Relaxed structures: I41/a BaMoO4(001) on Amm2 BaTiO3(100)

1 cell of BaMoO4(001) on 2 of BaTiO3(100), with [010] along [010]; the film is strained by +1.7% and +1.4% in the plane and −0.8% along its normal. The learned potential PET-MAD placed the film on the substrate, for up to three pairs of terminations. DFT then relaxed up to 6 Å on each side of the interface, with the rest of the substrate held and the rest of the film rigid, and the same atoms of each slab alone.

The interface (16 Ba, 6 Mo, 54 O and 10 Ti atoms), relaxed in r2SCAN+rVV10:
86
Lattice="-4.0028 4.0134 0 -4.024 -4.0134 0 0 0 50.4" pbc="T T F"
O -5.97 -1.949 6.605
O -1.956 -1.949 6.605
Ba -8.022 -0.003 6.652
Ba -4.009 -0.003 6.652
O -3.953 -1.967 8.511
O -5.979 0.068 8.511
O -1.966 0.068 8.511
Ti -6.043 1.973 8.497
O -3.942 2.046 8.511
Ti -2.029 1.973 8.497
O -5.971 -1.951 10.54
O -1.958 -1.951 10.54
Ba -8.021 0.003 10.548
Ba -4.007 0.003 10.548
O -3.937 -1.958 12.51
Ti -2.053 -2.048 12.51
O -5.971 0.081 12.51
O -1.958 0.081 12.51
Ti -2.043 1.965 12.51
O -3.927 2.055 12.51
Ba -4.019 -4.008 14.496
O -5.97 -1.952 14.496
O -1.957 -1.952 14.496
Ba -4.008 0.005 14.496
O -3.937 -1.958 16.481
Ti -2.053 -2.048 16.481
O -5.971 0.081 16.481
O -1.958 0.081 16.481
Ti -2.043 1.965 16.481
O -3.927 2.055 16.481
Ba -4.019 -4.008 18.467
O -5.97 -1.952 18.467
O -1.957 -1.952 18.467
Ba -4.008 0.005 18.467
Ti -2.071 -2.061 20.443
O -3.927 -1.952 20.44
O -1.956 0.094 20.423
Ti -2.061 1.948 20.438
O -5.966 0.096 20.476
O -3.913 2.062 20.456
O -5.947 -2.01 22.443
O -1.97 -1.886 22.435
Ba -3.987 -0.015 22.486
Ba -0.034 0.024 22.483
O -5.971 0.069 24.213
Ti -6.065 1.877 24.343
O -3.918 2.097 24.335
Ti -2.127 2.021 24.351
O -3.834 -1.936 24.496
O -1.913 0.194 24.643
O -6.003 -1.422 26.433
O -5.547 1.523 26.428
Ba -1.232 0.071 27.175
Mo -5.496 0.01 27.363
O -3.916 -0.331 28.084
O -6.77 0.252 28.553
O -1.93 1.575 29.416
O -4.771 2.459 29.366
Ba -3.368 -1.881 30.383
Mo -3.347 2.089 30.361
O -6.912 -0.521 31.353
O -3.841 0.696 31.352
O -4.91 -2.525 32.505
O -1.837 -1.309 32.503
Ba -5.379 0.09 33.493
Mo -1.365 0.09 33.491
O -2.764 0.567 34.476
O -3.973 3.628 34.48
O -4.773 -1.44 35.637
O -5.983 1.622 35.638
Mo -3.377 -1.917 36.626
Ba -3.365 2.097 36.623
O -3.852 -3.317 37.612
O -2.899 -0.521 37.612
O -5.851 -1.309 38.763
O -4.9 1.488 38.765
Mo -5.377 0.09 39.749
Ba -1.366 0.092 39.753
O -3.956 -0.359 40.718
O -6.799 0.539 40.716
O -1.875 1.742 41.864
O -4.855 2.453 41.855
Ba -3.377 -1.915 42.845
Mo -3.369 2.096 42.797
O -7.096 -0.495 43.78
O -3.671 0.673 43.779

The strained slab of I41/a BaMoO4(001) alone (6 Ba, 6 Mo and 24 O atoms), relaxed in r2SCAN+rVV10:
36
Lattice="-4.0028 4.0134 0 -4.024 -4.0134 0 0 0 30.72" pbc="T T F"
O -5.718 -1.333 6.657
O -5.118 1.494 6.656
Mo -5.415 0.08 7.648
Ba -1.4 0.081 7.579
O -3.922 -0.273 8.583
O -6.906 0.433 8.588
O -1.981 1.643 9.695
O -4.822 2.531 9.696
Ba -3.412 -1.925 10.675
Mo -3.401 2.087 10.669
O -6.947 -0.529 11.655
O -3.876 0.688 11.654
O -4.945 -2.534 12.807
O -1.872 -1.317 12.805
Ba -5.414 0.082 13.796
Mo -1.4 0.082 13.793
O -2.799 0.558 14.778
O -4.008 3.62 14.782
O -4.808 -1.448 15.94
O -6.018 1.614 15.94
Mo -3.412 -1.926 16.928
Ba -3.4 2.089 16.925
O -3.887 -3.325 17.914
O -2.934 -0.529 17.915
O -5.886 -1.317 19.065
O -4.935 1.48 19.067
Mo -5.412 0.082 20.051
Ba -1.401 0.084 20.055
O -3.991 -0.367 21.02
O -6.834 0.531 21.018
O -1.91 1.734 22.166
O -4.89 2.445 22.157
Ba -3.412 -1.923 23.147
Mo -3.404 2.088 23.099
O -7.131 -0.503 24.082
O -3.706 0.665 24.081

The interface (16 Ba, 6 Mo, 54 O and 10 Ti atoms), relaxed in r2SCAN+rVV10:
86
Lattice="-4.0028 4.0134 0 -4.024 -4.0134 0 0 0 51.2" pbc="T T F"
O -3.867 -1.916 6.792
O -5.926 0.146 6.793
O -1.912 0.146 6.793
O -3.857 2.097 6.792
Ti -6.071 1.95 6.913
Ti -2.057 1.95 6.913
Ba -8.018 0.006 8.71
Ba -4.005 0.006 8.71
O -5.963 -1.945 8.792
O -5.952 2.068 8.792
Ti -2.073 -2.066 10.794
O -3.916 -1.949 10.778
O -5.96 0.1 10.779
O -1.947 0.1 10.779
Ti -2.062 1.947 10.794
O -3.906 2.064 10.778
Ba -4.019 -4.008 12.759
O -5.97 -1.952 12.759
O -1.957 -1.952 12.759
Ba -4.008 0.005 12.759
O -3.937 -1.958 14.745
Ti -2.053 -2.048 14.745
O -5.971 0.081 14.745
O -1.958 0.081 14.745
Ti -2.043 1.965 14.745
O -3.927 2.055 14.745
Ba -4.019 -4.008 16.731
O -5.97 -1.952 16.731
O -1.957 -1.952 16.731
Ba -4.008 0.005 16.731
O -3.937 -1.958 18.717
Ti -2.053 -2.048 18.717
O -5.971 0.081 18.717
O -1.958 0.081 18.717
Ti -2.043 1.965 18.717
O -3.927 2.055 18.717
O -5.971 -1.948 20.675
Ba -8.019 0.005 20.684
Ba -4.014 0.011 20.686
O -5.961 2.052 20.719
O -3.933 -1.964 22.694
Ti -2.058 -2.012 22.712
O -1.97 0.042 22.688
O -5.996 0.094 22.729
Ti -2.037 1.962 22.736
O -3.957 2.051 22.741
O -5.9 -1.997 24.549
Ba -8.009 0.003 24.588
Ba -4.06 0.022 24.603
O -2.004 -1.913 24.805
O -6.313 -0.428 26.91
O -2.986 0.739 27.013
Ba -2.176 -1.859 27.65
Mo -2.377 2.132 27.909
O -4.787 -2.305 28.555
O -3.685 2.479 29.054
O -5.674 0.597 29.848
O -2.849 -0.279 29.912
Ba -4.286 -3.74 30.892
Mo -4.261 0.233 30.863
O -4.758 -1.158 31.855
O -3.805 1.638 31.856
O -1.803 -0.366 33.008
O -6.757 0.85 33.006
Mo -2.282 -1.764 33.994
Ba -2.272 2.249 33.996
O -3.68 -1.288 34.979
O -4.889 1.774 34.983
O -6.899 -0.232 36.141
O -1.666 0.719 36.14
Ba -4.282 0.242 37.126
Mo -0.27 0.242 37.128
O -3.815 -2.375 38.115
O -4.747 2.855 38.114
O -5.816 -0.366 39.268
O -2.743 0.85 39.266
Ba -2.283 -1.762 40.256
Mo -2.27 2.249 40.252
O -4.872 -2.213 41.221
O -3.692 2.698 41.218
O -2.792 -0.112 42.367
O -5.771 0.599 42.357
Mo -4.285 0.242 43.3
Ba -0.269 0.244 43.348
O -4.588 -1.181 44.281
O -3.989 1.664 44.283
